Relaxed structures: P21/c XeF4(10-2) on Pbam PbZrO3(100)

2 cells of XeF4(10-2) on 1 of PbZrO3(100), with [201] along [001]; the film is strained by +4.5% and +0.1% in the plane and −1.9% along its normal. The learned potential PET-MAD placed the film on the substrate, for up to three pairs of terminations. DFT then relaxed up to 6 Å on each side of the interface, with the rest of the substrate held and the rest of the film rigid, and the same atoms of each slab alone.

The interface (96 F, 84 O, 28 Pb, 24 Xe and 28 Zr atoms), relaxed in r2SCAN+rVV10:
260
Lattice="8.193 0 0 0 11.8044 0 0 0 56" pbc="T T F"
O 0.007 1.377 7.022
O 4.104 1.502 7.077
Zr 2.041 1.475 7.615
Zr 6.163 1.473 7.614
Pb 8.182 10.057 7.699
Pb 4.089 4.586 7.888
O 2.058 3.02 8.726
O 6.141 3.011 8.734
O 6.246 11.742 8.811
O 1.964 11.758 8.826
O 2.587 5.87 9.018
O 5.597 5.867 9.018
O 1.409 8.964 9.001
O 6.775 8.955 9.001
Pb 8.192 7.52 10.1
Pb 4.096 7.162 10.165
O 4.095 3.99 10.364
Zr 1.996 4.463 10.402
Zr 6.194 4.461 10.401
O 8.192 4.584 10.359
Zr 2.071 10.354 10.374
Zr 6.12 10.352 10.376
O 4.096 9.983 10.495
Pb 8.191 1.55 10.643
Pb 4.093 1.709 10.712
O 0 10.818 10.786
O 1.896 2.721 11.632
O 6.296 2.724 11.636
O 2.292 5.879 11.887
O 5.897 5.881 11.885
O 1.703 8.872 11.903
O 6.491 8.872 11.902
O 2.407 11.7 11.948
O 5.786 11.702 11.944
O 0 1.11 13.023
Pb 4.096 10.354 13.036
Pb 0 10.284 13.078
O 4.096 1.858 13.165
Zr 2.051 7.371 13.267
Zr 6.142 7.371 13.267
Zr 2.051 1.469 13.367
Zr 6.142 1.469 13.367
O 4.096 7.76 13.469
Pb 0 4.382 13.556
Pb 4.096 4.452 13.598
O 0 7.013 13.611
O 1.786 3.086 14.605
O 6.407 3.086 14.605
O 2.232 0 14.787
O 5.961 0 14.787
O 2.439 5.902 14.787
O 5.754 5.902 14.787
O 1.786 8.718 14.969
O 6.407 8.718 14.969
O 0 4.792 15.963
Pb 0 7.422 16.018
Pb 4.096 7.352 15.976
O 4.096 4.045 16.106
Zr 2.051 10.335 16.207
Zr 6.142 10.335 16.207
Zr 2.051 4.433 16.307
Zr 6.142 4.433 16.307
O 4.096 9.947 16.409
Pb 0 1.52 16.496
Pb 4.096 1.45 16.539
O 0 10.694 16.552
O 1.786 2.816 17.546
O 6.407 2.816 17.546
O 2.439 0 17.727
O 5.754 0 17.727
O 2.232 5.902 17.727
O 5.961 5.902 17.727
O 1.786 8.989 17.909
O 6.407 8.989 17.909
O 0 1.11 18.903
Pb 4.096 10.354 18.916
O 4.096 1.858 19.046
Pb 0 10.284 18.959
Zr 2.051 7.371 19.148
Zr 6.142 7.371 19.148
Zr 2.051 1.469 19.247
Zr 6.142 1.469 19.247
O 4.096 7.76 19.349
Pb 0 4.382 19.436
Pb 4.096 4.452 19.479
O 0 7.013 19.492
O 1.786 3.086 20.486
O 6.407 3.086 20.486
O 2.232 0 20.668
O 5.961 0 20.668
O 2.439 5.902 20.668
O 5.754 5.902 20.668
O 1.786 8.718 20.849
O 6.407 8.718 20.849
O 0 4.792 21.843
Pb 0 7.422 21.899
Pb 4.096 7.352 21.856
O 4.096 4.045 21.986
Zr 2.051 10.335 22.088
Zr 6.142 10.335 22.088
Zr 2.051 4.433 22.188
Zr 6.142 4.433 22.188
O 4.096 9.947 22.289
Pb 4.026 1.478 22.417
Pb 8.065 1.493 22.391
O 0.007 10.766 22.372
O 1.824 2.693 23.332
O 5.746 0.139 23.443
O 5.999 5.987 23.527
O 1.635 8.875 23.549
O 6.414 2.947 23.636
O 2.219 5.817 23.739
O 6.281 9.219 23.915
O 2.627 11.528 23.883
O 4.081 7.947 24.535
O 8.173 0.985 24.664
Pb 4.202 10.095 24.673
Pb 0.068 10.254 24.781
O 4.057 1.872 24.941
Zr 1.991 7.446 25.011
Zr 6.017 1.359 25.138
Zr 2.01 1.488 25.136
Zr 6.127 7.346 25.085
O 8.156 7.409 25.302
Pb 7.793 4.325 25.389
Pb 3.771 4.62 25.422
O 2.538 9.47 26.075
O 5.414 11.286 26.069
O 1.486 3.114 26.207
O 5.572 5.851 26.346
O 6.812 2.619 26.516
O 2.755 6.341 26.54
O 5.57 8.629 26.771
O 1.772 0.354 26.853
O 8.119 10.028 27.601
Zr 1.883 10.303 27.733
Zr 6.17 10.243 27.827
Pb 0.319 2.084 27.925
Pb 4.334 7.045 27.986
F 4.143 2.461 28.072
F 0.221 4.996 28.054
F 6.605 0.387 28.354
F 2.119 8.407 28.503
O 3.89 10.562 28.814
F 6.165 9.264 29.552
F 1.414 11.694 29.558
F 6.324 3.248 29.7
Xe 0.354 6.068 29.748
F 6.582 6.231 29.747
F 2.315 5.812 29.777
Xe 4.361 3.148 29.898
F 2.396 3.013 30.072
Xe 3.9 10.445 30.768
F 2.219 9.405 30.871
F 5.473 11.678 30.903
Xe 0.273 0.357 31.244
F 0.423 7.039 31.426
F 4.471 3.928 31.687
F 7.444 3.91 32.238
F 3.254 1.314 32.291
F 3.328 7.015 32.257
F 7.055 9.61 32.391
F 3.902 10.277 32.821
F 7.453 0.827 32.855
F 1.392 3.068 33.691
F 5.515 7.701 33.747
F 1.157 8.774 33.714
F 5.387 2.104 33.865
Xe 7.906 3.974 34.148
Xe 3.798 6.863 34.141
Xe 3.779 1.035 34.18
Xe 7.742 9.768 34.217
F 2.103 0.047 34.486
F 2.062 5.998 34.525
F 6.208 4.862 34.572
F 6.146 10.777 34.759
F 7.803 1.132 35.576
F 3.7 3.799 35.576
F 7.803 7.035 35.576
F 3.7 9.701 35.576
F 4.359 0.803 36.035
F 0.263 4.055 36.037
F 4.359 6.705 36.035
F 0.263 9.957 36.037
F 1.925 1.885 36.971
F 6.002 2.947 36.974
F 1.925 7.787 36.971
F 6.002 8.849 36.974
Xe 0.241 0.967 37.436
Xe 4.34 3.921 37.436
Xe 0.241 6.869 37.436
Xe 4.34 9.823 37.436
F 6.747 0.044 37.891
F 2.672 4.889 37.887
F 6.747 5.947 37.891
F 2.672 10.791 37.887
F 4.321 1.132 38.837
F 0.218 3.799 38.837
F 4.321 7.035 38.837
F 0.218 9.701 38.837
F 0.876 0.803 39.296
F 4.973 4.055 39.298
F 0.876 6.705 39.296
F 4.973 9.957 39.298
F 6.636 1.885 40.233
F 2.52 2.947 40.235
F 6.636 7.787 40.233
F 2.52 8.849 40.235
Xe 4.952 0.967 40.697
Xe 0.858 3.921 40.698
Xe 4.952 6.869 40.697
Xe 0.858 9.823 40.698
F 7.382 4.889 41.148
F 7.382 10.791 41.148
F 3.265 0.044 41.153
F 3.265 5.947 41.153
F 0.838 1.132 42.099
F 4.928 3.799 42.098
F 0.838 7.035 42.099
F 4.928 9.701 42.098
F 5.586 0.803 42.557
F 1.491 4.055 42.56
F 5.586 6.705 42.557
F 1.491 9.957 42.56
F 3.129 1.941 43.529
F 7.21 2.964 43.508
F 3.129 7.844 43.529
F 7.21 8.866 43.508
Xe 1.462 0.97 43.968
Xe 5.556 3.949 43.967
Xe 1.462 6.872 43.968
Xe 5.556 9.851 43.967
F 3.906 4.935 44.418
F 8.001 5.892 44.429
F 3.906 10.837 44.418
F 8.001 11.794 44.429
F 5.61 1.124 45.347
F 1.503 3.803 45.349
F 5.61 7.026 45.347
F 1.503 9.706 45.349
F 2.071 0.799 45.854
F 6.166 4.113 45.852
F 2.071 6.701 45.854
F 6.166 10.015 45.852
F 3.748 2.909 46.74
F 3.748 8.811 46.74
F 7.86 1.997 46.751
F 7.86 7.899 46.751
Xe 6.197 1.027 47.232
Xe 2.099 3.893 47.23
Xe 6.197 6.929 47.232
Xe 2.099 9.795 47.23
F 4.546 0.04 47.691
F 0.452 4.891 47.678
F 4.546 5.942 47.691
F 0.452 10.794 47.678
F 6.804 0.969 49.094
F 2.716 3.937 49.088
F 6.804 6.872 49.094
F 2.716 9.839 49.088

The strained slab of P21/c XeF4(10-2) alone (96 F and 24 Xe atoms), relaxed in r2SCAN+rVV10:
120
Lattice="8.193 0 0 0 11.8044 0 0 0 33.6" pbc="T T F"
F 7.345 0.153 6.798
F 3.255 2.967 6.794
F 7.34 6.047 6.797
F 3.244 8.879 6.8
F 1.405 0.99 8.178
F 5.513 2.129 8.17
F 1.405 6.887 8.177
F 5.509 8.037 8.174
Xe 7.944 0.051 8.644
Xe 3.857 3.064 8.639
Xe 7.945 5.949 8.642
Xe 3.853 8.971 8.644
F 2.194 4.003 9.123
F 6.277 5.014 9.124
F 2.188 9.908 9.127
F 6.275 10.922 9.124
F 3.866 0.261 10.064
F 7.966 2.873 10.06
F 3.866 6.161 10.063
F 7.966 8.776 10.06
F 4.475 3.185 10.508
F 0.372 5.827 10.509
F 4.473 9.093 10.512
F 0.37 11.735 10.512
F 6.152 1.038 11.444
F 2.058 2.08 11.428
F 6.155 6.936 11.442
F 2.058 7.981 11.428
Xe 4.502 0.087 11.916
Xe 0.408 3.023 11.915
Xe 4.503 5.991 11.915
Xe 0.408 8.923 11.914
F 6.955 3.97 12.404
F 2.848 5.044 12.383
F 6.954 9.87 12.404
F 2.843 10.954 12.384
F 0.4 0.245 13.306
F 4.49 2.912 13.305
F 0.4 6.147 13.306
F 4.49 8.814 13.305
F 1.053 3.168 13.767
F 5.148 5.818 13.764
F 1.053 9.07 13.767
F 5.148 11.72 13.764
F 2.715 0.998 14.701
F 6.792 2.06 14.703
F 2.715 6.9 14.701
F 6.792 7.962 14.703
Xe 1.031 0.08 15.165
Xe 5.13 3.034 15.166
Xe 1.031 5.982 15.165
Xe 5.13 8.936 15.166
F 3.462 4.002 15.616
F 7.537 5.059 15.621
F 3.462 9.904 15.616
F 7.537 10.962 15.621
F 5.11 0.245 16.567
F 1.008 2.912 16.566
F 5.11 6.147 16.567
F 1.008 8.814 16.566
F 5.763 3.168 17.028
F 1.666 5.818 17.026
F 5.763 9.07 17.028
F 1.666 11.72 17.026
F 7.426 0.998 17.962
F 3.309 2.06 17.964
F 7.426 6.9 17.962
F 3.309 7.962 17.964
Xe 5.742 0.08 18.426
Xe 1.647 3.034 18.427
Xe 5.742 5.982 18.426
Xe 1.647 8.936 18.427
F 8.172 4.002 18.878
F 4.055 5.059 18.882
F 8.172 9.904 18.878
F 4.055 10.962 18.882
F 1.628 0.245 19.828
F 5.718 2.912 19.828
F 1.628 6.147 19.828
F 5.718 8.814 19.828
F 2.28 3.168 20.289
F 6.376 5.818 20.287
F 2.28 9.07 20.289
F 6.376 11.72 20.287
F 8 2.077 21.237
F 8 7.979 21.237
F 3.919 1.054 21.258
F 3.919 6.957 21.258
Xe 2.252 0.083 21.697
Xe 6.346 3.062 21.696
Xe 2.252 5.985 21.697
Xe 6.346 8.964 21.696
F 4.696 4.048 22.147
F 4.696 9.95 22.147
F 0.598 5.005 22.158
F 0.598 10.907 22.158
F 6.399 0.237 23.077
F 2.293 2.916 23.078
F 6.399 6.139 23.077
F 2.293 8.818 23.078
F 6.956 3.226 23.581
F 2.861 5.814 23.583
F 6.956 9.128 23.581
F 2.861 11.716 23.583
F 0.457 1.11 24.48
F 4.538 2.022 24.469
F 0.457 7.012 24.48
F 4.538 7.924 24.469
Xe 6.987 0.14 24.962
Xe 2.889 3.006 24.959
Xe 6.987 6.042 24.962
Xe 2.889 8.908 24.959
F 1.242 4.004 25.408
F 5.335 5.055 25.42
F 1.242 9.907 25.408
F 5.335 10.957 25.42
F 7.593 0.082 26.824
F 3.506 3.05 26.817
F 7.593 5.984 26.824
F 3.506 8.952 26.817

The interface (96 F, 84 O, 28 Pb, 24 Xe and 28 Zr atoms), relaxed in r2SCAN+rVV10:
260
Lattice="8.193 0 0 0 11.8044 0 0 0 56" pbc="T T F"
O 0.012 1.425 6.843
O 4.096 1.377 6.906
Zr 6.126 1.264 7.446
Zr 2.069 1.296 7.458
Pb 8.155 4.048 7.601
Pb 4.178 4.566 7.661
Pb 8.129 7.485 8.307
O 6.296 2.93 8.424
O 1.898 2.95 8.47
O 2.515 5.718 8.644
O 5.843 5.673 8.623
O 2.061 11.709 8.734
O 6.102 11.785 8.821
O 6.601 8.797 8.927
O 1.728 8.575 9.152
O 0.02 4.567 9.82
Pb 3.655 7.378 9.794
O 4.118 3.993 10.041
Zr 6.157 10.19 10.207
Zr 1.995 10.26 10.227
Zr 2.071 4.438 10.267
Zr 6.132 4.52 10.294
O 4.073 9.98 10.381
Pb 8.167 1.464 10.542
Pb 4.146 1.39 10.583
O 8.188 10.736 10.653
O 6.383 2.796 11.487
O 1.809 2.853 11.539
O 2.296 5.982 11.581
O 2.432 0.032 11.696
O 5.747 0.02 11.713
O 5.976 5.851 11.753
O 1.865 9.049 11.989
O 6.354 9.026 11.955
O 0 1.11 12.88
Pb 0 10.284 12.935
Pb 4.096 10.354 12.893
O 4.096 1.858 13.023
Zr 2.051 7.371 13.124
Zr 6.142 7.371 13.124
Zr 2.051 1.469 13.224
Zr 6.142 1.469 13.224
O 4.096 7.76 13.326
Pb 0 4.382 13.413
Pb 4.096 4.452 13.456
O 0 7.013 13.469
O 1.786 3.086 14.463
O 6.407 3.086 14.463
O 2.232 0 14.644
O 5.961 0 14.644
O 2.439 5.902 14.644
O 5.754 5.902 14.644
O 1.786 8.718 14.826
O 6.407 8.718 14.826
O 0 4.792 15.82
Pb 4.096 7.352 15.833
Pb 0 7.422 15.876
O 4.096 4.045 15.963
Zr 2.051 10.335 16.064
Zr 6.142 10.335 16.064
Zr 2.051 4.433 16.164
Zr 6.142 4.433 16.164
O 4.096 9.947 16.266
Pb 0 1.52 16.353
Pb 4.096 1.45 16.396
O 0 10.694 16.409
O 1.786 2.816 17.403
O 6.407 2.816 17.403
O 2.439 0 17.585
O 5.754 0 17.585
O 2.232 5.902 17.585
O 5.961 5.902 17.585
O 1.786 8.989 17.766
O 6.407 8.989 17.766
O 0 1.11 18.761
Pb 0 10.284 18.816
Pb 4.096 10.354 18.773
O 4.096 1.858 18.903
Zr 2.051 7.371 19.005
Zr 6.142 7.371 19.005
Zr 2.051 1.469 19.105
Zr 6.142 1.469 19.105
O 4.096 7.76 19.206
Pb 0 4.382 19.294
Pb 4.096 4.452 19.336
O 0 7.013 19.349
O 1.786 3.086 20.343
O 6.407 3.086 20.343
O 2.232 0 20.525
O 5.961 0 20.525
O 2.439 5.902 20.525
O 5.754 5.902 20.525
O 1.786 8.718 20.706
O 6.407 8.718 20.706
O 0 4.792 21.701
Pb 4.096 7.352 21.713
O 4.096 4.045 21.843
Pb 0 7.422 21.756
Zr 2.051 10.335 21.945
Zr 6.142 10.335 21.945
Zr 2.051 4.433 22.045
Zr 6.142 4.433 22.045
Pb 4.107 1.387 22.14
Pb 8.127 1.526 22.128
O 4.096 9.947 22.147
O 0.006 10.691 22.273
O 6.405 2.758 23.21
O 5.643 0.047 23.347
O 2.493 0.051 23.342
O 1.681 2.78 23.255
O 2.255 6.076 23.281
O 6.021 6 23.384
O 6.563 9.159 23.757
O 1.676 9.161 23.851
O 8.119 0.766 24.437
Pb 0.055 10.393 24.642
Pb 4.123 10.4 24.622
Zr 1.972 1.496 24.847
Zr 6.247 7.341 24.813
Zr 6.055 1.589 24.945
Zr 2.163 7.21 24.925
O 3.988 1.806 25.015
O 4.211 7.882 25.022
O 0.128 7.039 25.195
O 1.745 11.438 26.031
O 6.502 2.966 26.215
O 6.175 11.758 26.199
O 1.566 2.866 26.252
O 2.721 5.835 26.34
O 7.309 9.36 26.352
O 6.069 6.661 26.695
O 2.019 8.624 26.737
Pb 8.056 4.244 26.881
Pb 3.482 3.78 26.956
Pb 4.08 7.355 27.548
Pb 8.155 7.493 27.516
O 4.315 10.091 27.511
Zr 2.325 10.416 27.618
Zr 6.249 10.538 27.688
O 0.214 10.431 28.679
F 1.807 3.898 28.822
F 6.287 8.763 28.849
F 2.596 0.017 29.03
F 5.946 0.405 29.037
F 7.613 3.281 29.034
F 4.795 5.019 29.564
F 2.33 9.121 29.587
F 7.375 6.043 29.939
Xe 0.555 9.821 30.496
Xe 0.782 3.357 30.663
Xe 5.601 6.372 30.764
Xe 5.024 0.928 30.882
F 2.723 3.077 30.917
F 7.008 10.497 30.981
F 7.116 3.405 31.414
F 3.849 6.743 31.524
F 6.357 7.762 31.918
F 0.364 0.552 32.324
F 0.517 6.306 32.302
F 4.528 4.087 32.371
F 4.312 9.818 32.389
F 0.738 9.292 32.451
F 4.261 1.321 32.628
F 1.018 3.274 32.623
F 6.524 10.671 33.771
F 2.493 11.447 33.816
F 6.634 4.797 33.895
F 2.644 5.649 33.875
Xe 0.905 0.704 34.22
Xe 5.006 3.759 34.238
Xe 0.961 6.587 34.198
Xe 4.948 9.607 34.233
F 7.464 1.718 34.633
F 7.478 7.538 34.608
F 3.364 2.762 34.667
F 3.339 8.569 34.677
F 4.98 0.604 35.61
F 0.889 3.84 35.61
F 4.98 6.507 35.61
F 0.889 9.742 35.61
F 1.542 0.861 36.072
F 5.638 3.511 36.069
F 1.542 6.763 36.072
F 5.638 9.413 36.069
F 3.205 4.593 37.006
F 7.281 5.655 37.008
F 3.205 10.495 37.006
F 7.281 11.557 37.008
Xe 5.619 0.726 37.471
Xe 1.52 3.675 37.47
Xe 5.619 6.628 37.471
Xe 1.52 9.577 37.47
F 3.951 1.694 37.921
F 8.027 2.752 37.925
F 3.951 7.597 37.921
F 8.027 8.654 37.925
F 1.497 0.604 38.871
F 5.6 3.84 38.872
F 1.497 6.507 38.871
F 5.6 9.742 38.872
F 6.252 0.861 39.333
F 2.155 3.511 39.33
F 6.252 6.763 39.333
F 2.155 9.413 39.33
F 7.915 4.593 40.267
F 3.799 5.655 40.269
F 7.915 10.495 40.267
F 3.799 11.557 40.269
Xe 2.137 0.726 40.732
Xe 6.231 3.675 40.731
Xe 2.137 6.628 40.732
Xe 6.231 9.577 40.731
F 0.469 1.694 41.182
F 4.544 2.752 41.187
F 0.469 7.597 41.182
F 4.544 8.654 41.187
F 6.207 0.604 42.132
F 2.117 3.84 42.133
F 6.207 6.507 42.132
F 2.117 9.742 42.133
F 2.77 0.861 42.594
F 6.866 3.511 42.592
F 2.77 6.763 42.594
F 6.866 9.413 42.592
F 0.296 5.671 43.542
F 0.296 11.574 43.542
F 4.408 4.649 43.563
F 4.408 10.551 43.563
Xe 6.835 0.754 44.001
Xe 2.741 3.677 44.002
Xe 6.835 6.656 44.001
Xe 2.741 9.579 44.002
F 5.185 1.741 44.452
F 1.087 2.698 44.463
F 5.185 7.643 44.452
F 1.087 8.6 44.463
F 2.783 0.609 45.383
F 6.889 3.832 45.382
F 2.783 6.511 45.383
F 6.889 9.734 45.382
F 7.445 0.919 45.886
F 3.35 3.507 45.888
F 7.445 6.821 45.886
F 3.35 9.409 45.888
F 0.946 4.705 46.785
F 5.027 5.617 46.774
F 0.946 10.607 46.785
F 5.027 11.519 46.774
Xe 3.378 0.699 47.264
Xe 7.476 3.735 47.266
Xe 3.378 6.601 47.264
Xe 7.476 9.637 47.266
F 1.732 1.697 47.712
F 5.825 2.748 47.725
F 1.732 7.599 47.712
F 5.825 8.65 47.725
F 3.996 0.743 49.122
F 8.083 3.677 49.129
F 3.996 6.645 49.122
F 8.083 9.579 49.129
